Relaxed point defects in NaBa4B3N6 (Im-3m)

Each is one defect in a periodic cell, named by the atoms that it adds and removes. Nearby atoms may have rearranged, and its site needn't be the most stable one. Unless it was free, the lattice is the bulk crystal's, which may come from another functional.

N in place of one Na atom (B12Ba16N25Na3, charge -1, atomic moments summing to 0.6 μB), loosely relaxed in r2SCAN:
56
Lattice="-7.9121 -7.9121 0 -7.9121 0 -7.9121 0 -7.9121 -7.9121" pbc="T T T"
N -12.051 -11.765 -14.572
Ba -10.116 -9.705 -14.05
N -8.085 -7.849 -14.099
Ba -13.853 -13.885 -13.984
N -8.157 -7.632 -12.799
N -11.731 -14.493 -12.081
N -9.241 -11.675 -12.065
Na -11.845 -11.875 -11.909
N -14.497 -12.101 -11.755
N -11.97 -9.265 -11.805
B -7.744 -8.031 -11.56
N -7.68 -8.095 -10.251
Ba -9.626 -5.936 -10.179
Ba -9.589 -13.896 -10.066
Ba -9.89 -9.89 -9.933
Ba -5.629 -6.13 -9.862
Ba -5.909 -10.143 -9.673
Ba -13.91 -10.023 -9.677
N -11.699 -11.951 -9.305
N -2.839 -7.697 -8.257
N -7.688 -13.022 -8.171
N -10.386 -7.73 -8.149
N -7.7 -5.446 -8.101
B -11.877 -11.851 -7.973
B -11.706 -7.89 -7.993
B -7.898 -4.125 -7.993
B -7.923 -11.721 -7.948
Na -7.897 -7.93 -7.887
B -4.118 -7.933 -7.945
N -8.128 -2.811 -7.86
N -8.125 -10.412 -7.754
N -13.019 -8.08 -7.805
N -5.412 -8.137 -7.676
N -4.147 -3.838 -6.645
Ba -1.944 -5.769 -6.249
Ba -9.863 -5.74 -6.194
Ba -10.156 -9.677 -5.99
Ba -5.944 -5.953 -5.947
Ba -6.227 -1.916 -5.872
Ba -6.197 -9.91 -5.723
N -8.106 -7.75 -5.421
N -1.313 -3.759 -4.164
B -7.926 -7.903 -4.104
N -3.821 -6.59 -4.141
B -7.906 -11.889 -4.003
B -11.886 -7.91 -4.004
B -3.938 -7.928 -4.018
B -7.91 -3.93 -4.008
Na -3.977 -3.941 -4.011
N -6.581 -4.099 -3.867
N -4.124 -1.328 -3.843
N -7.72 -8.078 -2.791
Ba -5.773 -6.187 -1.968
Ba -1.914 -1.905 -2.017
N -3.746 -4.117 -1.398
B -3.935 -3.993 -0.073

N in place of one Ba atom (B12Ba15N25Na4, charge -1), loosely relaxed in r2SCAN:
56
Lattice="-7.9121 -7.9121 0 -7.9121 0 -7.9121 0 -7.9121 -7.9121" pbc="T T T"
N -11.562 -11.704 -14.555
Ba -9.813 -9.876 -13.803
N -7.828 -7.864 -13.214
N -6.62 -7.816 -12.666
Na -12.003 -11.997 -12.034
N -11.891 -9.222 -12
N -14.536 -11.782 -11.886
N -9.228 -11.815 -11.821
N -11.741 -14.52 -11.737
B -7.771 -7.797 -11.715
N -8.191 -7.833 -10.447
Ba -13.931 -9.805 -10.099
Ba -5.973 -5.909 -10.056
Ba -5.99 -9.813 -10.036
Ba -9.919 -13.786 -9.858
Ba -10.026 -9.85 -9.85
Ba -9.978 -5.862 -9.787
N -12.013 -11.853 -9.295
N -13.152 -8.001 -8.22
N -8.028 -13.143 -8.008
B -11.84 -11.902 -7.966
B -7.969 -11.805 -8
N -7.929 -10.455 -8.006
B -11.838 -7.924 -7.985
N -5.268 -7.91 -8.012
Na -7.891 -7.879 -7.919
B -3.924 -7.877 -7.9
N -7.882 -5.244 -7.913
B -7.883 -3.897 -7.921
N -7.883 -2.545 -7.936
N -10.503 -7.914 -7.793
N -2.577 -7.845 -7.8
N -3.761 -4.003 -6.628
Ba -5.658 -2.011 -6.249
Ba -5.887 -10.115 -6.118
Ba -5.885 -5.997 -5.968
Ba -9.733 -9.859 -5.874
Ba -9.972 -5.95 -5.902
Ba -1.845 -5.831 -5.907
N -7.811 -7.921 -5.324
N -6.536 -3.885 -4.104
B -11.802 -7.938 -3.952
B -7.893 -7.853 -3.981
B -3.949 -7.873 -4.011
B -7.881 -3.904 -4.009
Na -3.957 -3.943 -3.964
N -3.926 -1.372 -4.03
N -3.917 -6.527 -3.936
N -1.397 -3.933 -3.853
B -0.046 -3.917 -3.918
N -7.975 -7.808 -2.638
Ba -2.017 -1.888 -1.908
Ba -5.961 -5.836 -1.842
N -4.069 -3.828 -1.381
Na -7.799 -7.795 -0.06
B -3.874 -3.83 -0.051

N in place of one Ba atom (B12Ba15N25Na4, charge -3), loosely relaxed in r2SCAN:
56
Lattice="-7.9121 -7.9121 0 -7.9121 0 -7.9121 0 -7.9121 -7.9121" pbc="T T T"
N -11.786 -11.756 -14.53
Ba -9.944 -9.917 -13.834
N -8.255 -8.201 -13.1
N -7.179 -7.076 -12.678
Na -11.996 -11.99 -12.015
N -9.237 -11.899 -11.887
N -11.909 -9.244 -11.868
N -11.641 -14.533 -11.822
N -14.546 -11.627 -11.788
B -7.887 -7.871 -11.705
Ba -6.037 -6.033 -10.364
N -8.026 -8.081 -10.344
Ba -9.938 -13.835 -9.878
Ba -9.934 -9.944 -9.913
Ba -5.961 -9.915 -9.87
Ba -9.892 -5.981 -9.929
Ba -13.82 -9.953 -9.842
N -11.964 -11.983 -9.299
N -7.995 -13.178 -8.115
N -13.18 -7.973 -8.093
B -11.873 -11.88 -7.957
B -7.946 -11.851 -7.97
B -11.85 -7.927 -7.977
N -5.278 -7.9 -7.971
N -7.936 -5.253 -8.005
Na -7.861 -15.738 -7.925
N -7.933 -10.506 -7.858
N -10.504 -7.914 -7.89
Na -7.877 -7.873 -7.915
B -3.93 -7.882 -7.927
N -2.582 -7.883 -7.894
B -7.897 -3.908 -7.922
N -7.878 -2.56 -7.85
N -3.866 -3.864 -6.617
Ba -5.854 -5.82 -6.075
Ba -10.002 -5.916 -5.982
Ba -5.939 -10 -5.946
Ba -9.894 -9.866 -5.91
Ba -1.596 -5.9 -5.865
Ba -5.938 -1.509 -5.83
N -7.87 -7.853 -5.329
B -7.888 -7.883 -3.981
B -3.971 -7.895 -3.995
N -3.941 -6.547 -4.016
B -7.888 -3.95 -4.005
N -6.539 -3.913 -4.017
Na -3.969 -3.947 -4.027
B -7.963 -11.732 -3.895
B -11.742 -7.95 -3.896
N -1.398 -3.899 -3.889
N -3.922 -1.384 -3.866
N -7.919 -7.922 -2.632
Ba -5.936 -5.928 -1.91
Ba -1.981 -1.993 -1.916
N -3.964 -4.004 -1.386
B -3.938 -3.943 -0.036

N in place of one Ba atom (B12Ba15N25Na4, charge -5), loosely relaxed in r2SCAN:
56
Lattice="-7.9121 -7.9121 0 -7.9121 0 -7.9121 0 -7.9121 -7.9121" pbc="T T T"
Na -15.718 -15.747 -15.75
N -11.754 -11.873 -14.468
Ba -9.95 -9.916 -14.012
N -8.114 -8.26 -13.094
N -15.3 -12.832 -12.857
Na -11.571 -11.961 -11.968
N -9.157 -11.973 -11.984
N -11.752 -14.467 -11.896
N -11.803 -9.415 -11.925
B -11.873 -8.068 -11.89
B -7.946 -8.096 -11.785
N -15.224 -11.107 -11.105
Ba -6.127 -5.691 -10.603
N -7.807 -7.979 -10.45
Ba -9.813 -5.935 -10.05
Ba -9.743 -9.982 -9.981
Ba -9.948 -14.009 -9.933
Ba -13.647 -9.787 -9.772
Ba -5.679 -9.776 -9.776
N -11.8 -11.938 -9.427
N -8.112 -13.084 -8.281
B -11.874 -11.891 -8.081
B -7.941 -11.778 -8.103
N -7.804 -10.442 -7.98
N -10.532 -8.018 -8.031
N -2.496 -7.975 -7.986
N -13.207 -7.858 -7.862
B -11.875 -7.924 -7.932
Na -7.74 -7.926 -7.93
N -5.184 -7.902 -7.889
B -3.84 -7.925 -7.926
N -7.93 -5.319 -7.94
B -11.78 -3.981 -7.89
B -7.83 -3.977 -7.854
N -7.767 -2.636 -7.742
N -4.037 -3.886 -6.741
Ba -10.006 -6.058 -6.072
Ba -5.837 -6.007 -6.016
Ba -9.821 -10.042 -5.941
Ba -1.594 -5.907 -5.926
Ba -5.906 -1.781 -5.86
Ba -6.132 -10.568 -5.696
N -7.933 -7.929 -5.33
B -0.235 -4.044 -4.057
B -11.779 -7.89 -3.993
B -7.827 -7.848 -3.987
B -7.813 -4.002 -4.009
Na -4.01 -3.976 -3.983
N -1.729 -4.001 -4.012
N -3.865 -1.325 -3.986
N -4.028 -6.726 -3.902
N -6.469 -3.932 -3.937
N -7.757 -7.742 -2.647
Ba -1.597 -2.129 -2.132
Ba -5.905 -5.862 -1.787
N -3.863 -3.986 -1.325

N in place of one Ba atom (B12Ba15N25Na4, charge -2, atomic moments summing to 0.7 μB), loosely relaxed in r2SCAN:
56
Lattice="-7.9121 -7.9121 0 -7.9121 0 -7.9121 0 -7.9121 -7.9121" pbc="T T T"
Na -15.711 -15.698 -15.802
N -11.733 -11.608 -14.562
Ba -9.878 -9.835 -13.78
N -8.035 -7.934 -13.181
N -7.757 -6.661 -12.55
Na -11.987 -11.997 -12.011
N -11.771 -14.525 -11.905
N -9.242 -11.917 -11.938
N -11.833 -9.25 -11.802
N -14.571 -11.629 -11.715
B -7.879 -7.857 -11.71
N -7.886 -8.296 -10.425
Ba -6.009 -6.006 -10.217
Ba -9.818 -6.037 -10.073
Ba -9.883 -13.955 -10.024
Ba -9.878 -10.065 -9.823
Ba -5.892 -9.987 -9.769
Ba -13.796 -9.935 -9.799
N -11.926 -12.064 -9.288
N -8.028 -13.157 -8.207
N -7.945 -5.275 -8.067
B -7.943 -11.846 -7.959
N -13.163 -7.995 -7.995
B -11.826 -7.948 -7.981
N -10.475 -7.928 -7.983
B -3.995 -3.97 -7.955
B -11.775 -3.925 -7.968
Na -7.88 -7.92 -7.931
N -5.29 -7.885 -7.932
B -3.942 -7.886 -7.919
N -2.591 -7.897 -7.911
B -7.89 -3.937 -7.91
N -7.921 -10.513 -7.758
N -7.843 -2.596 -7.761
N -3.962 -3.775 -6.62
Ba -10.073 -5.888 -6.1
Ba -1.892 -5.745 -6.106
Ba -5.96 -5.866 -6.04
Ba -5.948 -9.982 -5.893
Ba -5.86 -1.769 -5.865
Ba -9.866 -9.758 -5.85
N -7.903 -7.804 -5.316
N -3.939 -6.559 -4.085
B -7.87 -7.889 -3.971
B -3.94 -7.904 -3.993
B -7.892 -3.974 -4
Na -3.957 -3.963 -3.964
N -6.543 -3.938 -3.976
N -1.425 -3.86 -3.976
B -7.988 -11.727 -3.916
B -3.913 -0.033 -3.912
N -3.947 -1.38 -3.823
N -7.859 -7.979 -2.626
Ba -5.885 -5.962 -1.879
Ba -1.912 -2.049 -1.867
N -3.858 -4.117 -1.389

N in place of one Ba atom (B12Ba15N25Na4, charge -4, atomic moments summing to 0.7 μB), loosely relaxed in r2SCAN:
56
Lattice="-7.9121 -7.9121 0 -7.9121 0 -7.9121 0 -7.9121 -7.9121" pbc="T T T"
N -11.773 -11.841 -14.484
Ba -9.936 -9.939 -14.01
N -8.107 -8.212 -13.109
N -15.178 -12.778 -12.787
Na -11.642 -11.98 -11.982
N -9.175 -11.986 -11.992
N -11.774 -14.48 -11.853
N -11.802 -9.395 -11.935
B -11.864 -8.046 -11.912
B -7.941 -8.067 -11.796
N -15.135 -11.18 -11.192
N -7.814 -7.969 -10.458
Ba -6.09 -5.729 -10.423
Ba -9.724 -10.005 -10.01
Ba -9.871 -5.969 -10.02
Ba -9.939 -14.005 -9.946
Ba -13.615 -9.787 -9.79
Ba -5.685 -9.789 -9.794
N -11.802 -11.935 -9.401
N -8.106 -13.102 -8.222
B -11.866 -11.905 -8.053
B -7.941 -11.789 -8.073
N -7.815 -10.451 -7.972
N -10.519 -8.028 -8.036
N -2.521 -7.955 -7.962
N -7.944 -5.309 -7.957
Na -15.723 -7.861 -7.863
N -13.195 -7.876 -7.884
B -11.863 -7.935 -7.942
Na -7.771 -7.928 -7.932
N -5.214 -7.893 -7.894
B -3.868 -7.914 -7.918
B -11.78 -3.96 -7.906
B -7.831 -3.967 -7.879
N -7.751 -2.624 -7.791
N -4.017 -3.922 -6.711
Ba -10.048 -6.04 -6.051
Ba -9.869 -10.012 -5.974
Ba -5.874 -5.988 -5.997
Ba -1.602 -5.912 -5.921
Ba -5.902 -1.769 -5.847
Ba -6.088 -10.41 -5.738
N -7.945 -7.943 -5.321
B -0.263 -4.059 -4.068
B -11.779 -7.903 -3.967
B -7.832 -7.868 -3.979
B -7.831 -4.006 -4.014
Na -4.004 -3.999 -4.011
N -1.707 -4.029 -4.036
N -3.843 -1.34 -3.978
N -4.015 -6.703 -3.937
N -6.487 -3.927 -3.935
N -7.752 -7.784 -2.637
Ba -1.602 -2.157 -2.161
Ba -5.9 -5.842 -1.781
N -3.845 -3.975 -1.342

N in place of one B atom (B11Ba16N25Na4, charge +1, atomic moments summing to 0.6 μB), loosely relaxed in r2SCAN:
56
Lattice="-7.9121 -7.9121 0 -7.9121 0 -7.9121 0 -7.9121 -7.9121" pbc="T T T"
B -11.868 -11.867 -15.819
N -11.88 -11.833 -14.47
Ba -13.829 -13.875 -13.926
Ba -9.875 -9.869 -13.807
N -7.912 -7.86 -13.224
N -11.898 -14.476 -11.896
N -14.636 -11.864 -11.947
Na -11.791 -11.872 -11.862
N -9.258 -11.868 -11.871
B -7.911 -7.888 -11.876
N -11.899 -9.26 -11.841
N -7.911 -3.871 -11.537
N -7.911 -7.921 -10.529
Ba -9.878 -13.876 -9.933
Ba -9.874 -9.914 -9.887
Ba -5.95 -9.911 -9.884
Ba -9.899 -5.995 -9.873
Ba -5.921 -5.993 -9.874
Ba -13.839 -9.889 -9.828
N -11.877 -11.903 -9.258
N -7.911 -13.222 -7.957
B -7.911 -11.874 -7.914
N -7.912 -10.525 -7.882
N -13.196 -7.928 -7.923
B -11.85 -7.919 -7.922
N -10.502 -7.91 -7.92
Na -7.912 -7.91 -7.924
N -5.322 -7.911 -7.918
B -3.974 -7.919 -7.922
N -2.628 -7.929 -7.924
N -7.912 -5.296 -7.941
B -3.957 -3.956 -7.909
B -7.912 -3.948 -7.898
N -7.912 -2.6 -7.855
N -3.947 -3.92 -6.56
Ba -9.912 -9.822 -5.969
Ba -5.908 -9.825 -5.972
Ba -1.996 -5.967 -6.017
Ba -9.873 -5.906 -5.946
Ba -5.951 -5.911 -5.943
Ba -5.954 -1.952 -5.894
N -7.913 -7.913 -5.302
B -7.913 -7.941 -3.954
B -3.957 -7.911 -3.956
N -3.926 -6.561 -3.985
B -7.911 -3.956 -3.959
N -6.564 -3.957 -3.959
Na -4.034 -3.96 -3.95
N -1.185 -3.948 -4.036
B -3.954 -0.001 -3.956
N -3.923 -1.35 -3.929
N -7.912 -7.966 -2.606
Ba -5.945 -5.965 -2.024
Ba -1.982 -1.974 -1.919
N -3.946 -3.99 -1.343
Na -7.911 -7.919 -0.008

Na in place of one N atom (B12Ba16N23Na5, charge +2), loosely relaxed in r2SCAN:
56
Lattice="-7.9121 -7.9121 0 -7.9121 0 -7.9121 0 -7.9121 -7.9121" pbc="T T T"
N -11.786 -11.856 -14.466
Ba -9.841 -9.879 -13.873
Ba -13.787 -13.742 -13.816
N -7.731 -7.936 -13.549
B -7.813 -7.922 -12.193
N -14.532 -11.958 -11.958
Na -11.763 -11.887 -11.963
N -11.83 -14.471 -11.903
N -9.217 -11.856 -11.892
N -11.835 -9.285 -11.924
B -11.842 -7.936 -11.873
N -7.902 -7.922 -10.847
Ba -13.804 -10.162 -10.181
Ba -9.93 -13.787 -9.971
Ba -9.883 -9.875 -9.948
Ba -5.927 -9.869 -9.852
Ba -5.905 -6.017 -9.926
Ba -9.833 -5.935 -9.908
N -11.84 -11.885 -9.278
N -7.89 -13.161 -7.925
B -11.844 -11.877 -7.926
B -7.918 -11.813 -7.912
N -7.939 -10.463 -7.901
Na -14.502 -8.457 -7.933
B -11.879 -7.966 -7.909
N -10.588 -7.899 -7.905
Na -7.892 -7.922 -7.915
N -5.481 -7.935 -7.919
B -4.136 -7.909 -7.913
N -2.799 -7.88 -7.907
Na -0.648 -7.477 -7.897
N -7.894 -5.315 -7.922
B -11.797 -3.952 -7.901
B -7.799 -3.967 -7.912
N -7.696 -2.62 -7.902
N -3.924 -3.971 -6.576
Ba -5.898 -9.886 -5.967
Ba -9.858 -9.877 -5.868
Ba -5.913 -6.02 -5.92
Ba -9.834 -5.939 -5.914
Ba -2.025 -5.872 -5.852
Ba -5.859 -2.205 -5.698
N -7.893 -7.938 -4.972
B -11.836 -7.908 -3.955
B -0.05 -3.995 -3.988
N -3.928 -6.587 -3.922
B -7.878 -3.99 -3.93
N -6.527 -4.031 -3.888
Na -3.878 -3.969 -3.86
N -1.391 -3.939 -3.921
N -3.923 -1.344 -3.905
B -7.815 -7.921 -3.626
N -7.736 -7.918 -2.269
Ba -5.868 -5.849 -2.002
Ba -1.963 -1.972 -1.932
N -3.899 -3.952 -1.336

Na in place of one N atom (B12Ba16N23Na5, charge +1, atomic moments summing to 0.4 μB), loosely relaxed in r2SCAN:
56
Lattice="-7.9121 -7.9121 0 -7.9121 0 -7.9121 0 -7.9121 -7.9121" pbc="T T T"
N -11.824 -11.806 -14.463
Ba -13.823 -13.74 -13.778
Ba -9.829 -9.908 -13.831
N -7.754 -7.931 -13.474
B -7.832 -7.924 -12.119
N -11.863 -9.286 -11.973
N -14.542 -11.959 -11.936
Na -11.758 -11.893 -11.931
N -9.212 -11.853 -11.885
B -11.849 -7.939 -11.902
B -11.842 -15.819 -11.84
N -11.832 -14.471 -11.836
N -7.91 -7.928 -10.773
Ba -13.859 -10.152 -10.146
Ba -9.85 -13.776 -9.964
Ba -5.998 -9.918 -9.864
Ba -10.002 -9.844 -9.869
Ba -5.896 -5.997 -9.893
Ba -9.793 -5.92 -9.906
N -11.857 -11.953 -9.282
Na -14.304 -8.29 -7.962
N -7.856 -13.278 -7.923
B -7.904 -11.927 -7.913
N -7.949 -10.578 -7.901
Na -7.923 -7.951 -7.942
B -11.744 -7.896 -7.897
N -10.415 -7.89 -7.919
N -5.5 -7.938 -7.911
B -4.153 -7.916 -7.911
N -2.816 -7.891 -7.913
Na -0.613 -7.698 -7.893
N -7.889 -5.179 -7.923
B -3.949 -3.995 -7.933
B -11.817 -3.928 -7.898
B -7.8 -3.832 -7.912
N -7.705 -2.48 -7.905
N -3.933 -3.984 -6.582
Ba -5.93 -9.911 -5.971
Ba -9.931 -5.96 -5.977
Ba -9.853 -9.876 -5.905
Ba -5.975 -5.99 -5.919
Ba -2.03 -5.881 -5.895
Ba -5.856 -2.182 -5.732
N -7.913 -7.941 -5.024
N -3.91 -6.59 -3.955
B -0.06 -3.993 -3.992
N -1.401 -3.938 -3.95
B -7.874 -3.986 -3.931
N -6.519 -4.029 -3.897
Na -3.881 -3.973 -3.887
N -3.931 -1.345 -3.901
B -7.822 -7.922 -3.68
N -7.735 -7.915 -2.325
Ba -5.797 -5.87 -2.003
Ba -1.984 -1.971 -1.961
N -3.891 -3.934 -1.334

Ba in place of one N atom (B12Ba17N23Na4, charge -1, atomic moments summing to 0.9 μB), loosely relaxed in r2SCAN:
56
Lattice="-7.9121 -7.9121 0 -7.9121 0 -7.9121 0 -7.9121 -7.9121" pbc="T T T"
N -12.032 -11.766 -14.456
Ba -10.121 -9.832 -13.898
Ba -13.839 -13.777 -13.587
N -8.104 -7.914 -13.306
N -9.27 -11.743 -11.993
N -12.033 -9.299 -11.967
B -7.905 -7.928 -11.974
Na -11.756 -11.879 -11.884
N -11.725 -14.506 -11.807
B -7.949 -11.897 -11.847
B -3.977 -7.935 -11.848
N -14.562 -12.064 -11.694
N -7.683 -7.939 -10.644
Ba -9.661 -13.739 -10.02
Ba -13.835 -10.176 -9.968
Ba -9.559 -5.837 -10.015
Ba -9.966 -9.746 -9.927
Ba -5.982 -10.025 -9.775
Ba -5.657 -6.096 -9.752
N -11.725 -11.958 -9.226
B -11.266 -7.614 -8.217
N -2.827 -7.766 -8.067
N -9.949 -7.731 -8.1
N -7.773 -13.371 -7.906
B -7.892 -12.025 -7.911
B -3.956 -11.831 -7.883
N -8.046 -10.686 -7.917
B -4.133 -7.957 -7.878
Na -7.756 -7.912 -7.921
Na -0.64 -7.928 -7.898
N -7.68 -5.196 -7.921
B -3.98 -3.987 -7.886
B -7.901 -3.866 -7.907
N -8.099 -2.533 -7.898
Ba -13.821 -8.03 -7.819
N -5.457 -8.098 -7.739
N -4.094 -4.034 -6.54
Ba -10.174 -9.714 -6.101
Ba -9.953 -5.893 -6.1
Ba -2.022 -5.79 -6.035
Ba -6.197 -9.987 -5.836
Ba -5.979 -6.051 -5.824
Ba -6.161 -2.268 -5.634
N -8.044 -7.899 -5.13
N -1.371 -3.784 -4.134
B -3.959 -7.959 -4.002
N -3.772 -6.621 -4.047
B -0.055 -3.951 -3.974
Na -3.851 -3.924 -3.995
N -4.091 -1.368 -3.867
B -7.886 -7.922 -3.793
N -6.617 -4.134 -3.791
N -7.767 -7.943 -2.447
Ba -2.017 -1.89 -2.115
Ba -5.56 -5.895 -2.042
N -3.768 -3.888 -1.309

B in place of one N atom (B13Ba16N23Na4, charge -1, atomic moments summing to 0.5 μB), loosely relaxed in r2SCAN:
56
Lattice="-7.9121 -7.9121 0 -7.9121 0 -7.9121 0 -7.9121 -7.9121" pbc="T T T"
N -11.881 -11.82 -14.469
Ba -13.887 -13.81 -13.814
Ba -9.899 -9.899 -13.831
N -7.964 -7.919 -13.224
N -14.535 -11.867 -11.874
Na -11.858 -11.867 -11.868
N -9.253 -11.87 -11.867
N -11.882 -9.268 -11.92
B -7.93 -7.913 -11.879
N -11.888 -14.465 -11.821
B -3.972 -7.9 -11.847
N -7.897 -7.903 -10.535
Ba -9.909 -13.838 -9.903
Ba -13.902 -9.919 -9.933
Ba -9.956 -9.853 -9.854
Ba -5.959 -9.903 -9.915
Ba -9.908 -5.938 -9.885
Ba -5.942 -5.941 -9.892
N -11.889 -11.919 -9.269
N -7.969 -13.222 -7.921
B -7.929 -11.877 -7.915
B -3.972 -11.846 -7.904
N -7.89 -10.532 -7.905
B -13.037 -7.904 -7.917
B -11.47 -7.91 -7.905
N -10.128 -7.912 -7.903
Na -7.822 -7.911 -7.915
N -5.322 -7.907 -7.918
B -3.976 -7.909 -7.914
N -2.63 -7.911 -7.909
Na -0.056 -7.911 -7.915
N -7.896 -5.293 -7.92
B -3.971 -3.98 -7.922
B -7.929 -3.947 -7.911
N -7.963 -2.602 -7.903
N -3.958 -3.973 -6.575
Ba -9.965 -5.981 -5.967
Ba -5.933 -1.95 -5.961
Ba -9.89 -9.883 -5.932
Ba -5.936 -9.886 -5.935
Ba -5.955 -5.914 -5.922
Ba -2.017 -5.943 -5.94
N -7.886 -7.916 -5.292
B -3.97 -7.92 -3.983
N -3.964 -6.572 -3.976
B -7.909 -3.956 -3.958
N -6.557 -3.954 -3.962
Na -3.969 -3.954 -3.958
N -1.4 -3.961 -3.953
B -0.054 -3.957 -3.957
B -7.928 -7.907 -3.947
N -3.961 -1.337 -3.943
N -7.971 -7.9 -2.603
Ba -5.944 -5.958 -1.954
Ba -2.019 -1.973 -1.966
N -3.968 -3.941 -1.339
